Relaxed structures from a DFT study of the aqueous cleavage of the Si-Cl bond of SiH(SiH3)2-Cl (a cluster model of silicon after a halogen's etch) by HF2⁻; 3 further explicit waters

They can include metastable forms and fragments. Learned potentials proposed many of the starting structures.

The reactants' complex (1 Cl, 2 F, 14 H, 3 O and 3 Si atoms, charge -1, singlet), relaxed in B3LYP-D4 in a continuum of water:
23
pbc="F F F"
Si -2.121 -1.759 0.885
Si -0.628 -0.108 1.616
Si 1.556 -0.819 2.077
Cl -1.402 0.438 3.583
F 0.954 -2.658 -1.549
F 0.214 -0.615 -0.593
O 0.05 3.113 -2.212
O 1.92 1.339 -1.286
O -1.521 0.748 -2.256
H -1.381 -3.019 0.617
H -3.151 -2.041 1.921
H -2.816 -1.341 -0.36
H -0.736 1.2 0.938
H 1.766 -2.195 1.559
H 2.546 0.086 1.436
H 1.817 -0.829 3.541
H 0.64 -1.804 -1.138
H -0.235 3.698 -1.494
H 0.781 2.57 -1.825
H 2.431 1.566 -0.494
H 1.33 0.601 -1.004
H -0.946 0.212 -1.672
H -1.067 1.618 -2.288

The products' complex (1 Cl, 2 F, 14 H, 3 O and 3 Si atoms, charge -1, singlet), relaxed in B3LYP-D4 in a continuum of water:
23
pbc="F F F"
Si -2.568 1.339 0.586
Si -0.402 1.576 -0.287
Si -0.263 1.654 -2.628
Cl -1.166 -1.182 -1.127
F 0.074 3.105 0.201
F 3.004 0.193 2.643
O 2.087 -1.781 1.579
O 1.968 -1.531 -1.136
O -0.618 -2.032 1.853
H -3.56 1.097 -0.492
H -2.654 0.24 1.583
H -2.965 2.6 1.282
H 0.614 0.726 0.369
H 0.154 3.024 -3.052
H -1.583 1.383 -3.251
H 0.737 0.701 -3.172
H 2.608 -0.625 2.187
H 1.117 -1.866 1.77
H 2.129 -1.703 0.591
H 2.193 -2.341 -1.619
H 0.989 -1.447 -1.225
H -1.029 -1.354 2.411
H -0.866 -1.776 0.933

An intermediate (1 Cl, 2 F, 14 H, 3 O and 3 Si atoms, charge -1, singlet), relaxed in B3LYP-D4 in a continuum of water:
23
pbc="F F F"
Si 0.266 -2.096 -1.018
Si -1.577 -0.673 -0.79
Si -2.067 0.818 -2.523
Cl -2.649 -2.377 -2.423
F -0.878 0.479 0.342
F -0.122 1.1 4.628
O 2.869 0.544 1.658
O 0.47 -0.21 2.665
O 1.495 1.74 -0.398
H -0.053 -3.474 -0.559
H 0.698 -2.158 -2.439
H 1.437 -1.625 -0.221
H -2.673 -1.088 0.111
H -3.525 0.86 -2.811
H -1.641 2.21 -2.19
H -1.35 0.424 -3.764
H 1.388 0.014 2.353
H 3.369 -0.202 1.292
H 0.122 0.57 3.806
H 2.477 1 0.873
H -0.103 0.012 1.903
H 1.444 2.706 -0.337
H 0.603 1.423 -0.157
